Relaxed point defects in Li2BaGeTe4 (I-42m)

Each is one defect in a periodic cell, named by the atoms that it adds and removes. Nearby atoms may have rearranged, and its site needn't be the most stable one. Unless it was free, the lattice is the bulk crystal's, which may come from another functional.

One Te vacancy (Ba6Ge6Li12Te23, charge +2), relaxed in r2SCAN+rVV10:
47
Lattice="-7.5788 0 8.8235 -7.5788 0 -8.8235 -3.7894 -11.3682 -4.4118" pbc="T T T"
Ba -7.533 -7.531 -8.77
Te -9.839 -5.266 -7.368
Te -12.816 -9.745 -7.303
Li -15.219 -11.32 -6.626
Li -7.523 -3.872 -6.576
Li -7.491 -11.259 -6.525
Li -11.21 -7.495 -6.446
Te -9.072 -1.496 -5.952
Te -9.021 -9.059 -5.861
Te -13.62 -6.207 -5.838
Te -5.973 -6.118 -5.838
Ge -15.198 -7.641 -4.366
Ge -7.51 -7.584 -4.371
Ba -11.378 -3.815 -4.42
Ba -11.302 -11.33 -4.317
Ge -7.999 -0.364 -4.004
Te -6.037 -9.154 -2.901
Te -16.693 -6.166 -2.858
Te -9.064 -6.08 -2.948
Te -6.018 -1.438 -2.934
Te -13.772 -9.161 -2.835
Li -4.044 -7.272 -2.654
Li -15.195 -3.792 -2.285
Li -7.651 -11.354 -2.198
Li -11.42 -7.582 -2.219
Li -7.639 -3.755 -2.161
Te -9.863 -9.828 -1.462
Te -12.881 -5.239 -1.476
Te -5.363 -5.193 -1.472
Te -2.341 -2.269 -1.527
Te -9.865 -2.187 -1.44
Ba -7.602 -7.537 -0.004
Ge -3.787 -3.776 -0.004
Ge -11.386 -3.738 -0.002
Te -12.855 -9.87 1.413
Te -9.87 -5.246 1.451
Te -5.274 -2.306 1.494
Te -12.933 -2.247 1.472
Li -11.059 -0.286 1.854
Li -11.339 -7.589 2.075
Li -7.479 -3.884 2.143
Te -9.134 -9.068 2.943
Te -8.953 -1.62 2.931
Ba -11.324 -3.774 4.392
Ge -7.552 -0.014 4.383
Te -6.057 -1.515 5.856
Ba -7.614 -0.034 8.696

One Li vacancy (Ba6Ge6Li11Te24, charge -1), loosely relaxed in r2SCAN+rVV10:
47
Lattice="-7.5788 0 8.8235 -7.5788 0 -8.8235 -3.7894 -11.3682 -4.4118" pbc="T T T"
Ba -11.361 -11.323 -13.195
Te -9.883 -9.856 -10.314
Ba -7.634 -7.585 -8.84
Te -12.858 -9.904 -7.35
Te -9.872 -5.262 -7.352
Li -11.368 -7.581 -6.722
Li -7.582 -3.78 -6.639
Te -9.114 -9.08 -5.905
Te -13.622 -6.08 -5.906
Te -6.11 -6.093 -5.903
Te -9.069 -1.496 -5.879
Ge -7.587 -7.617 -4.407
Ge -15.147 -7.543 -4.404
Ba -11.355 -3.783 -4.391
Ba -3.784 -3.85 -4.374
Ge -7.53 -0.006 -4.423
Te -13.643 -9.083 -2.955
Te -9.092 -6.085 -2.952
Te -6.064 -9.055 -2.929
Te -16.67 -6.1 -2.932
Te -6.07 -1.548 -2.937
Li -15.188 -11.347 -2.181
Li -7.548 -11.335 -2.244
Li -11.368 -7.581 -2.205
Li -15.181 -3.823 -2.243
Li -7.555 -3.823 -2.187
Li -11.36 -0.009 -2.216
Li -3.799 -0.01 -2.221
Te -9.851 -9.877 -1.464
Te -12.881 -5.282 -1.465
Te -5.269 -5.294 -1.49
Te -9.856 -2.31 -1.465
Te -2.276 -2.283 -1.462
Ge -11.375 -11.362 0.008
Ba -7.51 -7.581 -0.012
Ge -11.366 -3.801 0.015
Ge -3.822 -3.781 -0.015
Ba -7.582 0.001 0.02
Te -12.89 -9.839 1.455
Te -9.849 -5.321 1.462
Te -12.865 -2.282 1.477
Te -5.282 -2.253 1.491
Li -7.569 -3.785 2.195
Li -11.38 -7.588 2.254
Te -9.038 -9.063 2.916
Te -9.098 -1.489 2.947
Te -6.089 -1.508 5.897

One Ba vacancy (Ba5Ge6Li12Te24, charge -2), loosely relaxed in r2SCAN+rVV10:
47
Lattice="-7.5788 0 8.8235 -7.5788 0 -8.8235 -3.7894 -11.3682 -4.4118" pbc="T T T"
Te -9.868 -9.843 -10.203
Ba -7.573 -7.565 -8.806
Te -9.866 -5.265 -7.397
Te -12.898 -9.891 -7.284
Li -11.353 -7.586 -6.694
Li -7.593 -3.716 -6.704
Li -7.501 -11.325 -6.587
Te -9.07 -9.045 -5.858
Te -13.617 -6.07 -5.928
Te -6.119 -6.057 -5.842
Te -9.074 -1.51 -5.812
Ge -15.161 -7.593 -4.497
Ba -11.364 -11.359 -4.413
Ba -11.366 -3.767 -4.392
Ge -7.583 0.001 -4.37
Ge -7.568 -7.589 -4.331
Te -13.657 -9.058 -2.973
Te -6.023 -9.131 -2.974
Te -16.605 -6.054 -2.984
Te -9.111 -6.058 -2.912
Te -6.044 -1.48 -2.886
Li -15.236 -11.322 -2.275
Li -3.742 -7.639 -2.339
Li -11.376 -7.586 -2.16
Li -7.563 -3.786 -2.234
Li -15.144 -3.726 -2.141
Li -11.449 -0.033 -2.147
Te -9.825 -9.905 -1.539
Te -5.28 -5.341 -1.509
Te -2.232 -2.238 -1.464
Te -12.86 -5.255 -1.435
Te -9.869 -2.317 -1.427
Ge -3.772 -3.773 -0.098
Ba -7.577 -7.633 0.01
Ge -11.376 -3.776 0.098
Te -12.864 -9.838 1.373
Te -5.285 -2.303 1.412
Te -9.872 -5.356 1.506
Te -12.905 -2.243 1.472
Li -3.711 -0.041 2.11
Li -7.59 -3.783 2.204
Li -11.414 -7.641 2.3
Te -9.121 -1.467 2.871
Te -9.139 -9.123 2.975
Ba -11.366 -3.761 4.408
Ge -7.58 0 4.361
Te -6.092 -1.524 5.799

One Ge vacancy (Ba6Ge5Li12Te24, charge -4), relaxed in r2SCAN+rVV10:
47
Lattice="-7.5788 0 8.8235 -7.5788 0 -8.8235 -3.7894 -11.3682 -4.4118" pbc="T T T"
Ba -11.376 -11.366 -12.953
Te -9.78 -9.845 -10.3
Te -12.965 -9.857 -7.36
Te -9.896 -5.43 -7.371
Li -11.529 -7.67 -6.742
Li -15.142 -11.23 -6.65
Li -7.726 -3.726 -6.605
Te -9.041 -9.071 -5.96
Te -6.094 -6.05 -5.881
Te -13.703 -5.982 -5.88
Te -9.15 -1.541 -5.89
Ba -11.288 -3.724 -4.517
Ge -15.159 -7.568 -4.425
Ge -7.587 -7.589 -4.416
Ba -3.877 -3.707 -4.286
Te -13.522 -9.021 -3.006
Te -9.062 -6.032 -2.951
Te -6.116 -9.073 -2.88
Te -6.018 -1.556 -2.891
Li -11.305 -7.529 -2.251
Li -15.084 -3.792 -2.255
Li -15.183 -11.218 -2.209
Li -7.426 -3.749 -2.204
Li -3.819 -0.149 -2.242
Li -3.621 -7.666 -2.148
Te -9.858 -9.893 -1.519
Te -12.857 -5.289 -1.479
Te -9.896 -2.304 -1.538
Te -5.243 -5.438 -1.441
Te -2.155 -2.352 -1.389
Ba -7.58 -0.001 -0.265
Ba -15.215 -7.67 -0.113
Ge -11.372 -11.357 -0.007
Ge -11.378 -3.759 0.001
Ge -3.789 -3.837 0.007
Ba -7.538 -7.67 0.118
Te -5.411 -2.343 1.408
Te -12.881 -9.865 1.488
Te -9.894 -5.296 1.475
Te -12.844 -2.283 1.538
Li -11.432 -7.536 2.237
Li -7.666 -3.786 2.217
Li -3.754 -0.146 2.227
Te -9.116 -1.462 2.921
Te -9.224 -9.029 3.006
Te -9.032 -5.975 5.851
Te -6.056 -1.472 5.891

One Ge vacancy (Ba6Ge5Li12Te24, charge -3, atomic moments summing to 0.6 μB), relaxed in r2SCAN+rVV10:
47
Lattice="-7.5788 0 8.8235 -7.5788 0 -8.8235 -3.7894 -11.3682 -4.4118" pbc="T T T"
Ba -11.36 -11.323 -12.958
Te -9.795 -9.799 -10.311
Te -12.931 -10.069 -7.641
Te -9.844 -5.306 -7.318
Li -11.436 -7.762 -6.951
Li -15.147 -11.31 -6.684
Li -7.701 -3.595 -6.413
Te -9.061 -9.091 -5.982
Te -13.615 -6.128 -5.944
Te -6.12 -6.029 -5.911
Te -9.154 -1.301 -5.603
Ge -7.613 -7.575 -4.459
Ba -11.35 -3.717 -4.474
Ge -15.147 -7.584 -4.439
Ba -3.872 -3.716 -4.284
Te -13.54 -9.067 -3.04
Te -9.075 -6.047 -2.952
Te -6.129 -9.036 -2.921
Te -6.016 -1.607 -2.857
Li -11.342 -7.536 -2.275
Li -3.818 -0.136 -2.266
Li -15.189 -11.235 -2.181
Li -3.626 -7.633 -2.212
Li -15.106 -3.774 -2.2
Li -7.441 -3.799 -2.185
Te -9.899 -9.885 -1.527
Te -12.872 -5.286 -1.47
Te -9.905 -2.328 -1.503
Te -5.219 -5.442 -1.406
Te -2.172 -2.321 -1.363
Ba -7.561 -0.049 -0.254
Ba -15.207 -7.631 -0.09
Ge -11.395 -11.358 -0.004
Ge -11.394 -3.772 0.031
Ge -3.791 -3.809 0.028
Ba -7.576 -7.682 0.061
Te -5.375 -2.313 1.446
Te -12.899 -9.86 1.481
Te -9.892 -5.305 1.491
Te -12.858 -2.271 1.558
Li -11.431 -7.553 2.23
Li -7.618 -3.826 2.248
Li -3.785 -0.063 2.241
Te -9.112 -1.484 2.925
Te -9.168 -9.059 2.975
Te -9.009 -5.963 5.816
Te -6.091 -1.471 5.906

One interstitial Li atom (Ba6Ge6Li13Te24, charge +1), relaxed in r2SCAN+rVV10:
49
Lattice="-7.5788 0 8.8235 -7.5788 0 -8.8235 -3.7894 -11.3682 -4.4118" pbc="T T T"
Te -9.918 -9.889 -10.276
Te -9.847 -5.35 -7.385
Te -13.015 -9.96 -7.324
Li -11.371 -7.667 -6.663
Li -7.638 -3.732 -6.654
Te -9.048 -9.159 -5.894
Te -13.625 -6.133 -5.894
Te -6.112 -6.057 -5.941
Te -9.284 -1.406 -5.888
Li -15.118 -11.336 -5.573
Ge -7.584 -7.568 -4.455
Ba -3.817 -11.342 -4.407
Ge -15.148 -7.588 -4.404
Ba -11.37 -3.927 -4.401
Ge -7.654 -0.016 -4.414
Li -11.336 -0.076 -4.259
Li -7.607 -11.343 -2.966
Te -13.692 -9.224 -2.991
Te -6.063 -9.04 -2.977
Te -6.119 -1.546 -3.005
Te -16.609 -6.065 -2.924
Te -9.104 -6.127 -2.945
Te -13.49 -1.459 -2.911
Li -3.781 -0.042 -2.381
Li -3.741 -7.571 -2.281
Li -11.345 -7.7 -2.205
Li -15.097 -3.76 -2.219
Li -7.582 -3.845 -2.249
Te -9.674 -9.998 -1.465
Te -12.878 -5.343 -1.477
Te -5.268 -5.314 -1.532
Te -9.872 -2.35 -1.485
Te -2.287 -2.276 -1.477
Ba -15.154 -7.619 -0.004
Ba -7.567 -7.512 -0.001
Ge -3.763 -3.852 -0.038
Ge -11.382 -3.842 -0.009
Ba -7.535 -0.093 0.001
Te -12.827 -9.889 1.418
Te -5.266 -2.362 1.436
Te -12.842 -2.238 1.429
Te -9.883 -5.312 1.491
Li -11.415 -7.575 2.21
Li -7.563 -3.847 2.196
Li -11.378 -0.048 2.437
Te -9.101 -9.045 2.941
Te -9.015 -1.539 2.963
Ba -11.356 -3.816 4.391
Ge -7.496 -0.043 4.42

One interstitial Ba atom (Ba7Ge6Li12Te24, charge +2), loosely relaxed in r2SCAN+rVV10:
49
Lattice="-7.5788 0 8.8235 -7.5788 0 -8.8235 -3.7894 -11.3682 -4.4118" pbc="T T T"
Te -9.854 -9.881 -10.234
Ba -7.57 -7.633 -8.756
Te -12.701 -9.813 -7.25
Te -9.798 -5.317 -7.312
Li -7.427 -3.952 -6.601
Li -11.226 -7.586 -6.512
Te -13.626 -6.154 -5.868
Te -8.881 -1.657 -5.908
Te -9.003 -9.215 -5.772
Te -6.005 -6.224 -5.755
Li -14.756 -11 -5.19
Ge -15.208 -7.621 -4.457
Ba -18.84 -11.337 -4.381
Ba -11.361 -4.022 -4.356
Ba -3.781 -3.842 -4.375
Ge -7.512 -0.058 -4.365
Ge -7.541 -7.693 -4.292
Te -13.784 -9.263 -3.043
Te -16.723 -6.184 -2.944
Te -9.1 -6.18 -2.886
Te -6.061 -1.584 -2.893
Te -6.129 -9.266 -2.766
Li -3.835 -0.033 -2.529
Li -11.57 -7.564 -2.288
Li -7.656 -3.793 -2.247
Li -3.862 -7.634 -2.126
Li -15.352 -3.88 -2.076
Te -9.967 -2.198 -1.552
Te -10.128 -9.749 -1.462
Te -12.967 -5.283 -1.445
Te -5.296 -5.216 -1.409
Te -2.381 -2.174 -1.302
Ba -7.558 -7.402 0.03
Ge -11.387 -3.781 -0.043
Ge -3.794 -3.8 0.132
Ba -7.487 -0.127 0.075
Li -3.54 -0.272 0.63
Te -9.875 -5.253 1.443
Te -12.863 -2.307 1.462
Te -12.919 -9.926 1.556
Te -5.233 -2.278 1.689
Li -11.368 -7.616 2.038
Li -7.59 -3.803 2.357
Li -11.461 -0.08 2.451
Te -9.072 -9.114 2.791
Te -9.165 -1.516 2.912
Ge -7.705 -0.041 4.43
Ba -3.836 -0.032 4.383
Te -6.317 -1.692 5.901

One interstitial Ge atom (Ba6Ge7Li12Te24, charge +4), relaxed in r2SCAN+rVV10:
49
Lattice="-7.5788 0 8.8235 -7.5788 0 -8.8235 -3.7894 -11.3682 -4.4118" pbc="T T T"
Te -10.009 -9.788 -10.214
Ge -15.131 -11.36 -8.817
Ge -11.506 -11.349 -8.828
Te -13.32 -10.021 -7.379
Te -9.652 -5.209 -7.407
Li -7.589 -11.341 -7.013
Li -7.291 -3.94 -6.802
Li -11.142 -7.443 -6.682
Te -9.082 -9.233 -5.896
Te -13.528 -6.164 -5.896
Te -6.019 -6.199 -5.854
Te -9.524 -1.311 -5.862
Li -15.027 -11.29 -5.09
Ge -15.056 -7.6 -4.401
Ge -7.653 -7.604 -4.442
Ba -11.34 -3.994 -4.398
Te -13.649 -9.3 -2.99
Te -16.652 -6.17 -2.975
Te -6.194 -1.532 -3.042
Te -13.172 -1.317 -2.975
Te -6.205 -9.09 -2.898
Te -9.152 -6.148 -2.929
Li -11.611 -7.396 -2.386
Li -3.861 -7.534 -2.28
Li -7.617 -3.847 -2.305
Li -15.422 -3.908 -1.933
Li -15.157 -11.366 -1.793
Te -9.35 -10.041 -1.459
Te -5.212 -5.2 -1.496
Te -9.941 -2.309 -1.499
Te -13.025 -5.167 -1.445
Te -2.316 -2.043 -1.414
Ba -15.093 -7.645 0.018
Ba -7.565 -7.274 0.006
Ge -11.438 -3.758 0.028
Ge -3.678 -3.775 -0.006
Ba -7.513 -0.222 0.011
Li -3.679 -0.103 0.727
Te -12.704 -9.866 1.403
Te -9.933 -5.218 1.521
Te -5.168 -2.351 1.546
Te -12.844 -2.091 1.468
Li -11.3 -7.572 2.175
Li -7.529 -3.873 2.3
Te -8.943 -9.047 2.866
Te -8.918 -1.541 3.001
Ba -11.312 -11.152 4.421
Ba -11.339 -3.784 4.434
Ge -7.393 -0.004 4.389

One interstitial Ge atom (Ba6Ge7Li12Te24, charge +2), loosely relaxed in r2SCAN+rVV10:
49
Lattice="-7.5788 0 8.8235 -7.5788 0 -8.8235 -3.7894 -11.3682 -4.4118" pbc="T T T"
Te -9.797 -9.821 -10.221
Li -7.517 -11.36 -7.475
Te -12.959 -9.922 -7.442
Te -9.789 -5.273 -7.264
Li -11.378 -7.623 -6.656
Li -7.365 -3.989 -6.584
Te -9.035 -9.241 -5.86
Te -8.87 -1.611 -5.922
Te -13.592 -6.02 -5.84
Te -5.963 -6.269 -5.638
Li -7.567 -11.354 -4.476
Ba -18.764 -11.353 -4.361
Ba -11.486 -11.332 -4.352
Ge -7.522 -0.003 -4.403
Ge -7.655 -7.693 -4.307
Ge -15.121 -7.479 -4.345
Ba -11.3 -3.825 -4.313
Ba -3.794 -3.801 -4.28
Te -13.556 -1.444 -2.975
Te -13.626 -8.991 -2.885
Te -9.054 -6.099 -2.853
Te -16.631 -5.997 -2.856
Te -6.07 -1.454 -2.85
Te -6.21 -9.344 -2.804
Li -15.141 -11.295 -2.295
Li -11.447 -7.416 -2.159
Li -7.556 -3.774 -2.233
Li -15.147 -3.665 -2.17
Li -3.744 -7.497 -2.056
Li -11.331 -0.025 -2.081
Te -9.956 -9.757 -1.478
Te -12.901 -5.182 -1.382
Te -9.824 -2.325 -1.409
Te -2.302 -2.092 -1.401
Te -5.289 -5.146 -1.273
Ge -7.48 -11.343 -1.14
Ge -11.346 -11.323 0.04
Ba -15.067 -7.537 0.098
Ba -7.598 -7.463 0.11
Ge -11.335 -3.778 0.101
Ge -3.668 -3.688 0.126
Te -12.794 -9.851 1.571
Te -9.887 -5.285 1.61
Te -12.815 -2.288 1.586
Te -5.075 -1.981 1.608
Li -11.269 -7.626 2.254
Li -7.634 -3.746 2.385
Te -8.979 -9.039 3
Te -9.137 -1.43 3.04

One interstitial Ge atom (Ba6Ge7Li12Te24, charge +3, atomic moments summing to 0.6 μB), loosely relaxed in r2SCAN+rVV10:
49
Lattice="-7.5788 0 8.8235 -7.5788 0 -8.8235 -3.7894 -11.3682 -4.4118" pbc="T T T"
Te -9.943 -9.818 -10.245
Ge -15.135 -11.36 -8.782
Ge -11.435 -11.358 -8.833
Te -9.734 -5.278 -7.38
Te -13.102 -9.961 -7.35
Li -7.584 -11.354 -6.951
Li -11.266 -7.543 -6.684
Li -7.441 -3.851 -6.711
Te -9.064 -9.193 -5.884
Te -13.577 -6.116 -5.899
Te -6.036 -6.137 -5.886
Te -9.365 -1.353 -5.88
Li -15.048 -11.285 -5.226
Ge -15.089 -7.568 -4.406
Ge -7.612 -7.576 -4.442
Ba -11.36 -3.956 -4.386
Te -13.657 -9.253 -3.004
Te -16.639 -6.107 -2.956
Te -6.141 -1.531 -3.018
Te -6.152 -9.078 -2.927
Te -9.11 -6.112 -2.936
Te -13.37 -1.382 -2.937
Li -11.462 -7.519 -2.268
Li -3.816 -7.544 -2.272
Li -7.603 -3.821 -2.254
Li -15.253 -3.807 -2.104
Te -9.532 -10.019 -1.468
Te -12.949 -5.237 -1.46
Te -5.233 -5.228 -1.498
Te -9.927 -2.301 -1.501
Te -2.302 -2.114 -1.404
Ba -15.115 -7.61 0.02
Ba -7.566 -7.361 0.002
Ge -11.412 -3.783 0.015
Ge -3.705 -3.805 0.004
Ba -7.517 -0.163 0.004
Li -3.667 -0.103 0.847
Te -12.769 -9.855 1.419
Te -12.851 -2.142 1.447
Te -9.898 -5.242 1.504
Te -5.192 -2.336 1.523
Li -11.328 -7.571 2.192
Li -7.543 -3.831 2.243
Li -11.369 -0.004 2.543
Te -8.986 -9.038 2.887
Te -8.978 -1.522 2.981
Ba -11.326 -11.2 4.413
Ba -11.336 -3.797 4.426
Ge -7.47 -0.003 4.404

Te in place of one Li atom (Ba6Ge6Li11Te25, charge +1), loosely relaxed in r2SCAN+rVV10:
48
Lattice="-7.5788 0 8.8235 -7.5788 0 -8.8235 -3.7894 -11.3682 -4.4118" pbc="T T T"
Te -9.737 -10.045 -10.484
Ge -11.391 -11.336 -8.884
Ba -7.574 -7.621 -8.758
Te -12.839 -9.819 -7.395
Te -9.873 -5.319 -7.365
Li -7.569 -11.352 -6.608
Li -15.13 -11.293 -6.636
Li -11.358 -7.578 -6.638
Li -7.6 -3.812 -6.621
Te -6.076 -6.098 -5.852
Te -9.102 -1.515 -5.903
Te -9.07 -9.074 -5.831
Te -13.664 -6.102 -5.828
Ge -15.144 -7.615 -4.359
Ge -7.597 -7.542 -4.368
Ba -11.405 -3.801 -4.385
Te -6.058 -1.426 -3.017
Te -13.641 -9.134 -2.91
Te -9.085 -6.02 -2.91
Te -6.269 -9.196 -2.813
Te -16.461 -5.959 -2.793
Li -7.722 -3.602 -2.459
Li -11.357 -7.582 -2.24
Te -3.767 -7.582 -2.241
Li -15.01 -3.598 -2.009
Te -5.436 -5.114 -1.569
Te -9.855 -9.878 -1.468
Te -12.881 -5.299 -1.465
Te -2.293 -2.304 -1.51
Te -9.924 -2.238 -1.459
Ge -11.375 -11.358 -0.003
Ge -11.377 -3.809 0.001
Ge -3.765 -3.818 -0.025
Ba -7.562 -0.013 0.002
Ba -0.058 -0.002 -0.026
Ba -7.621 -7.56 0.079
Te -5.341 -2.378 1.413
Te -12.909 -2.322 1.45
Te -12.875 -9.87 1.486
Te -9.886 -5.297 1.498
Li -11.188 -0.19 1.93
Li -7.583 -3.857 2.19
Li -11.377 -7.588 2.254
Li -3.932 -0.191 2.381
Te -9.012 -1.559 2.936
Te -9.089 -9.056 2.982
Ba -11.349 -3.783 4.399
Te -6.018 -1.418 5.882

Te in place of one Li atom (Ba6Ge6Li11Te25, charge +3), loosely relaxed in r2SCAN+rVV10:
48
Lattice="-7.5788 0 8.8235 -7.5788 0 -8.8235 -3.7894 -11.3682 -4.4118" pbc="T T T"
Te -10.113 -9.67 -10.28
Ge -11.689 -11.291 -8.849
Te -13.014 -9.784 -7.261
Te -9.698 -5.306 -7.265
Li -11.361 -7.553 -6.7
Li -7.569 -11.26 -6.586
Li -15.198 -11.337 -6.457
Li -7.445 -3.774 -6.462
Te -9.092 -9.031 -5.861
Te -13.668 -6.119 -5.867
Te -9.183 -1.553 -5.947
Te -5.908 -6.201 -5.699
Ba -11.426 -3.837 -4.396
Ge -15.084 -7.6 -4.333
Ge -7.653 -7.546 -4.342
Te -6.06 -1.264 -3.183
Te -3.805 -7.573 -3.103
Te -13.642 -9.132 -2.862
Te -9.024 -5.953 -2.865
Te -6.291 -9.215 -2.839
Te -16.465 -5.945 -2.838
Li -11.327 -7.559 -2.255
Li -7.557 -3.623 -2.339
Li -14.997 -3.532 -2.073
Te -9.8 -9.908 -1.554
Te -2.291 -2.247 -1.562
Te -5.075 -5.48 -1.468
Te -12.902 -5.279 -1.464
Te -9.875 -2.27 -1.507
Ba -7.563 -0.002 -0.053
Ge -3.534 -3.874 -0.02
Ge -11.378 -3.761 -0.034
Ba -0.044 -0.086 -0.026
Ba -15.045 -7.612 0.093
Ba -7.719 -7.561 0.09
Te -5.456 -2.629 1.158
Te -12.806 -9.917 1.441
Te -12.878 -2.243 1.437
Te -9.97 -5.295 1.493
Li -11.386 -7.618 1.966
Li -11.258 -0.082 2.082
Li -4.045 -0.388 2.181
Li -7.667 -3.944 2.263
Te -8.953 -1.546 2.854
Te -9.236 -8.971 3.143
Ba -11.312 -3.632 4.34
Ge -7.515 -0.019 4.348
Te -5.954 -1.424 5.823

Te in place of one Li atom (Ba6Ge6Li11Te25, charge -1), relaxed in r2SCAN+rVV10:
48
Lattice="-7.5788 0 8.8235 -7.5788 0 -8.8235 -3.7894 -11.3682 -4.4118" pbc="T T T"
Te -9.447 -10.165 -10.126
Te -12.83 -9.906 -7.455
Te -9.873 -5.196 -7.43
Li -11.352 -7.56 -6.919
Li -7.678 -3.67 -6.748
Te -9.219 -9.09 -6.001
Te -13.506 -6.088 -5.972
Te -6.302 -5.984 -6.002
Te -9.056 -1.433 -5.897
Ge -7.778 -7.52 -4.562
Ge -14.957 -7.653 -4.535
Ba -11.363 -3.747 -4.408
Ge -7.451 -0.054 -4.396
Ba -18.837 -11.117 -4.306
Ba -3.892 -4.011 -4.278
Te -3.772 -7.563 -3.348
Te -6.319 -9.03 -3.038
Te -16.39 -6.088 -3.028
Te -9.202 -6.079 -2.964
Te -13.598 -9.153 -2.932
Te -6.176 -1.651 -2.834
Te -13.622 -1.418 -2.848
Li -3.845 -0.001 -2.443
Li -11.229 -0.059 -2.283
Li -11.419 -7.587 -2.159
Li -7.762 -3.792 -2.237
Li -15.176 -3.612 -2.124
Te -9.864 -9.857 -1.45
Te -12.954 -5.266 -1.502
Te -9.895 -2.328 -1.369
Te -2.32 -2.185 -1.435
Te -5.577 -5.044 -1.255
Ba -15.155 -7.595 -0.023
Ba -7.583 -7.54 -0.023
Ge -11.429 -3.864 0.049
Ge -3.864 -3.657 0.041
Ba -7.568 -0.036 0.021
Ge -11.362 -11.348 0.054
Te -12.829 -9.809 1.531
Te -9.934 -5.366 1.537
Te -12.865 -2.33 1.527
Te -5.28 -2.181 1.621
Li -7.543 -3.847 2.089
Li -11.18 -0.232 2.135
Li -3.787 -0.003 2.34
Li -11.376 -7.588 2.623
Te -8.853 -9.154 2.816
Te -9.028 -1.62 3.073

Te in place of one Li atom (Ba6Ge6Li11Te25, charge +2, atomic moments summing to 0.6 μB), loosely relaxed in r2SCAN+rVV10:
48
Lattice="-7.5788 0 8.8235 -7.5788 0 -8.8235 -3.7894 -11.3682 -4.4118" pbc="T T T"
Te -9.829 -9.977 -10.385
Te -12.868 -9.802 -7.39
Te -9.836 -5.322 -7.372
Li -15.149 -11.286 -6.625
Li -7.566 -11.311 -6.623
Li -11.354 -7.563 -6.642
Li -7.56 -3.816 -6.61
Te -9.083 -9.048 -5.864
Te -13.653 -6.125 -5.854
Te -9.121 -1.534 -5.945
Te -6.047 -6.09 -5.846
Ba -11.344 -11.367 -4.426
Ge -15.119 -7.632 -4.374
Ge -7.618 -7.52 -4.399
Ba -11.405 -3.809 -4.404
Ge -7.688 -0.013 -4.445
Te -6.05 -1.422 -3.028
Te -6.283 -9.209 -2.876
Te -13.646 -9.132 -2.886
Te -9.074 -6.01 -2.902
Te -16.46 -5.943 -2.862
Te -3.784 -7.591 -2.522
Li -7.696 -3.63 -2.417
Li -11.368 -7.555 -2.23
Li -15.022 -3.571 -2.064
Te -2.295 -2.279 -1.557
Te -9.859 -9.871 -1.511
Te -12.9 -5.262 -1.472
Te -5.327 -5.241 -1.51
Te -9.909 -2.225 -1.49
Ba -0.052 -0.034 -0.057
Ge -11.356 -11.358 -0.029
Ge -11.372 -3.77 -0.024
Ge -3.691 -3.799 -0.024
Ba -15.091 -7.602 0.057
Ba -7.663 -7.572 0.065
Te -5.382 -2.43 1.343
Te -12.901 -2.28 1.446
Te -12.855 -9.87 1.458
Te -9.906 -5.292 1.464
Li -11.167 -0.171 1.937
Li -11.381 -7.586 2.225
Li -7.6 -3.897 2.2
Li -3.97 -0.237 2.339
Te -8.98 -1.556 2.9
Te -9.116 -9.053 3.001
Ba -11.328 -3.731 4.34
Te -5.995 -1.418 5.841

Te in place of one Ba atom (Ba5Ge6Li12Te25, charge +2), loosely relaxed in r2SCAN+rVV10:
48
Lattice="-7.5788 0 8.8235 -7.5788 0 -8.8235 -3.7894 -11.3682 -4.4118" pbc="T T T"
Te -9.985 -9.958 -10.631
Ge -11.37 -11.351 -8.919
Te -7.574 -0.002 -8.595
Te -12.873 -9.857 -7.453
Te -9.895 -5.341 -7.268
Li -7.547 -3.854 -6.74
Li -15.15 -11.348 -6.587
Li -11.43 -7.586 -6.597
Te -8.967 -1.397 -6.203
Te -9.113 -9.093 -5.958
Te -5.99 -6.06 -5.953
Te -13.778 -6.15 -5.859
Ge -7.527 -7.604 -4.555
Ba -11.437 -3.828 -4.396
Ge -15.223 -7.612 -4.281
Te -5.982 -9.162 -3.11
Te -8.971 -6.143 -2.978
Te -6.086 -1.478 -3.033
Te -13.625 -9.082 -2.872
Te -16.673 -6.052 -2.808
Te -13.72 -1.436 -2.744
Li -7.635 -11.336 -2.288
Li -11.299 -7.612 -2.25
Li -3.85 -7.487 -2.26
Li -7.55 -3.793 -2.273
Li -3.783 -0.01 -2.168
Li -15.147 -3.786 -2.146
Te -12.838 -5.351 -1.563
Te -9.805 -2.289 -1.606
Te -9.858 -9.868 -1.399
Te -5.282 -5.187 -1.437
Te -2.152 -2.161 -1.229
Ge -11.378 -3.76 -0.174
Ba -15.115 -7.597 0.025
Ba -7.619 -7.533 -0.001
Ba -7.576 -0.009 0.001
Ge -3.749 -3.754 0.108
Te -12.948 -2.188 1.252
Te -9.923 -5.177 1.448
Te -12.826 -9.914 1.616
Te -5.316 -2.291 1.552
Li -11.304 -0.038 2.116
Li -11.324 -7.584 2.185
Li -7.595 -3.784 2.206
Te -9.064 -1.51 2.999
Te -9.22 -9.219 3.198
Ba -11.333 -3.786 4.442
Ge -7.58 -0.001 4.49
